Relaxed structures from a DFT study of interstitial O at the asymmetric 52.2° grain boundary (3 -4 0)/(2 -11 10) (Σ75) in fcc Ir

They can include metastable forms and reference structures, such as a clean host or a free molecule. Learned potentials proposed many of the starting structures, and made any amorphous part.

The boundary with its guests taken out again (Ir239), relaxed in r2SCAN:
239
Lattice="9.8028 0 -0.001 2.2622 11.3109 0.0121 3.3427 0.0988 31.295" pbc="T T T"
Ir 8.483 0.265 0.191
Ir 9.235 4.03 0.18
Ir 10 7.811 0.191
Ir 5.842 0.793 0.584
Ir 6.602 4.569 0.587
Ir 7.347 8.321 0.556
Ir 4.71 8.861 0.937
Ir 3.204 1.324 0.96
Ir 3.95 5.095 0.963
Ir 1.31 5.611 1.339
Ir 2.071 9.401 1.329
Ir 0.56 1.851 1.361
Ir 8.493 6.145 1.713
Ir 9.235 9.926 1.723
Ir 7.73 2.359 1.764
Ir 5.091 2.912 2.119
Ir 5.853 6.675 2.101
Ir 6.587 10.446 2.091
Ir 2.447 3.431 2.506
Ir 3.181 7.203 2.488
Ir 3.951 10.978 2.511
Ir 8.856 0.187 2.888
Ir 9.608 3.946 2.874
Ir 10.374 7.777 2.874
Ir 7.002 4.47 3.249
Ir 7.746 8.238 3.249
Ir 6.221 0.7 3.299
Ir 4.338 5.023 3.633
Ir 5.049 8.756 3.598
Ir 3.557 1.272 3.682
Ir 0.943 1.749 4.032
Ir 1.688 5.552 4.029
Ir 2.466 9.363 4.033
Ir 8.905 6.07 4.38
Ir 8.064 2.22 4.512
Ir 9.608 9.867 4.455
Ir 6.937 10.261 4.711
Ir 5.448 2.86 4.797
Ir 6.259 6.561 4.753
Ir 2.818 3.453 5.151
Ir 3.593 7.098 5.177
Ir 4.369 10.959 5.262
Ir 10.853 7.684 5.505
Ir 10.012 3.84 5.579
Ir 6.11 0.65 5.932
Ir 7.418 4.447 5.901
Ir 8.188 8.212 6.04
Ir 5.51 8.562 6.158
Ir 4.786 4.916 6.258
Ir 9.653 1.34 6.418
Ir 12.134 9.883 6.567
Ir 3.666 1.929 6.928
Ir 2.183 5.492 6.877
Ir 9.386 5.965 6.957
Ir 6.279 10.72 7.177
Ir 6.68 6.491 7.362
Ir 7.409 2.456 7.478
Ir 10.054 11.098 7.597
Ir 10.267 8.427 7.846
Ir 11.126 3.078 7.881
Ir 1.684 0.352 8.004
Ir 4.381 6.368 8.342
Ir 4.247 9.039 8.298
Ir 5.076 3.582 8.479
Ir 5.535 0.957 8.585
Ir 8.073 9.545 8.692
Ir 8.882 4.214 8.957
Ir 9.267 1.512 9.073
Ir 8.479 6.937 9.092
Ir 11.852 10.09 9.272
Ir 2.718 4.748 9.436
Ir 12.156 7.428 9.399
Ir 3.183 2.054 9.565
Ir 6.152 7.951 9.817
Ir 5.849 10.654 9.775
Ir 6.529 5.319 9.906
Ir 6.979 2.645 10.095
Ir 9.612 11.215 10.273
Ir 9.963 8.547 10.485
Ir 10.714 3.165 10.603
Ir 10.333 5.846 10.566
Ir 1.301 0.471 10.752
Ir 3.945 9.079 10.937
Ir 4.285 6.391 11.041
Ir 4.677 3.717 11.121
Ir 5.062 1.021 11.278
Ir 7.68 9.635 11.424
Ir 8.434 4.275 11.636
Ir 8.079 6.957 11.632
Ir 8.822 1.563 11.787
Ir 11.482 10.203 11.966
Ir 11.856 7.509 12.089
Ir 2.428 4.81 12.175
Ir 2.792 2.133 12.286
Ir 5.434 10.746 12.449
Ir 5.809 8.054 12.585
Ir 6.187 5.369 12.693
Ir 6.562 2.686 12.803
Ir 9.206 11.3 12.945
Ir 9.578 8.62 13.128
Ir 9.964 5.92 13.236
Ir 10.334 3.235 13.31
Ir 10.728 0.553 13.466
Ir 3.558 9.174 13.62
Ir 3.928 6.475 13.726
Ir 4.31 3.781 13.839
Ir 4.689 1.098 13.969
Ir 7.323 9.719 14.113
Ir 8.079 4.341 14.333
Ir 7.694 7.034 14.272
Ir 8.451 1.652 14.48
Ir 11.096 10.277 14.632
Ir 11.48 7.586 14.757
Ir 11.851 4.893 14.871
Ir 2.424 2.206 14.992
Ir 5.064 10.826 15.14
Ir 5.442 8.135 15.275
Ir 5.815 5.443 15.388
Ir 6.196 2.757 15.5
Ir 6.571 0.066 15.648
Ir 9.208 8.686 15.796
Ir 9.59 6.001 15.907
Ir 9.962 3.309 16.021
Ir 10.34 0.618 16.156
Ir 12.981 9.238 16.303
Ir 3.554 6.551 16.424
Ir 3.925 3.858 16.538
Ir 4.309 1.167 16.663
Ir 6.953 9.792 16.815
Ir 7.711 4.41 17.023
Ir 7.326 7.103 16.962
Ir 8.081 1.725 17.182
Ir 10.715 10.346 17.326
Ir 11.095 7.663 17.456
Ir 11.477 4.969 17.569
Ir 11.847 2.27 17.675
Ir 4.677 10.891 17.83
Ir 5.07 8.209 17.985
Ir 5.44 5.524 18.059
Ir 5.826 2.824 18.167
Ir 6.199 0.143 18.35
Ir 8.843 8.758 18.493
Ir 9.217 6.074 18.603
Ir 9.595 3.39 18.71
Ir 9.97 0.697 18.846
Ir 12.612 9.311 19.009
Ir 12.976 6.634 19.12
Ir 3.548 3.935 19.206
Ir 3.922 1.241 19.329
Ir 6.583 9.881 19.508
Ir 7.325 4.487 19.663
Ir 6.97 7.169 19.66
Ir 7.724 1.809 19.871
Ir 10.343 10.423 20.017
Ir 10.727 7.727 20.174
Ir 11.12 5.053 20.255
Ir 11.46 2.364 20.358
Ir 14.104 10.973 20.543
Ir 5.071 5.598 20.729
Ir 4.691 8.278 20.692
Ir 5.442 2.896 20.81
Ir 5.792 0.229 21.022
Ir 8.425 8.799 21.2
Ir 8.876 6.125 21.389
Ir 9.556 0.79 21.52
Ir 9.253 3.492 21.478
Ir 12.221 9.39 21.73
Ir 3.248 4.016 21.896
Ir 12.686 6.696 21.859
Ir 3.553 1.354 22.023
Ir 6.926 4.506 22.203
Ir 6.137 9.932 22.222
Ir 6.522 7.23 22.338
Ir 7.331 1.899 22.604
Ir 9.87 10.487 22.711
Ir 10.329 7.861 22.816
Ir 11.157 2.405 22.998
Ir 11.023 5.076 22.954
Ir 13.721 11.092 23.291
Ir 5.137 3.017 23.449
Ir 4.279 8.366 23.414
Ir 5.35 0.346 23.698
Ir 7.995 8.988 23.817
Ir 8.725 4.953 23.933
Ir 9.125 0.724 24.118
Ir 6.019 5.479 24.339
Ir 13.221 5.952 24.419
Ir 11.738 9.515 24.367
Ir 3.27 1.561 24.728
Ir 5.751 10.104 24.877
Ir 10.619 6.528 25.037
Ir 9.895 2.882 25.137
Ir 7.216 3.232 25.255
Ir 7.986 6.997 25.395
Ir 9.295 10.794 25.363
Ir 5.392 7.604 25.716
Ir 4.551 3.76 25.791
Ir 11.036 0.485 26.033
Ir 11.812 4.346 26.118
Ir 12.587 7.991 26.144
Ir 9.146 4.883 26.542
Ir 9.956 8.583 26.498
Ir 8.468 1.183 26.584
Ir 5.797 1.577 26.841
Ir 7.34 9.224 26.783
Ir 6.499 5.374 26.915
Ir 12.939 2.081 27.263
Ir 13.717 5.892 27.266
Ir 14.462 9.695 27.263
Ir 11.848 10.172 27.613
Ir 10.355 2.688 27.697
Ir 11.067 6.421 27.662
Ir 7.658 3.206 28.046
Ir 8.403 6.974 28.046
Ir 9.183 10.744 27.996
Ir 5.03 3.667 28.421
Ir 5.797 7.497 28.421
Ir 6.548 11.257 28.407
Ir 11.454 0.466 28.785
Ir 12.224 4.241 28.807
Ir 12.958 8.013 28.789
Ir 8.818 0.998 29.204
Ir 9.552 4.768 29.195
Ir 10.314 8.532 29.176
Ir 7.675 9.085 29.531
Ir 6.17 1.518 29.572
Ir 6.912 5.298 29.582
Ir 14.844 9.593 29.934
Ir 13.333 2.042 29.966
Ir 14.095 5.832 29.956
Ir 11.455 6.349 30.332
Ir 12.201 10.12 30.335
Ir 10.695 2.583 30.358
Ir 8.057 3.122 30.739
Ir 8.802 6.875 30.708
Ir 9.563 10.651 30.711
Ir 5.405 3.633 31.104
Ir 6.169 7.414 31.115
Ir 6.922 11.179 31.104
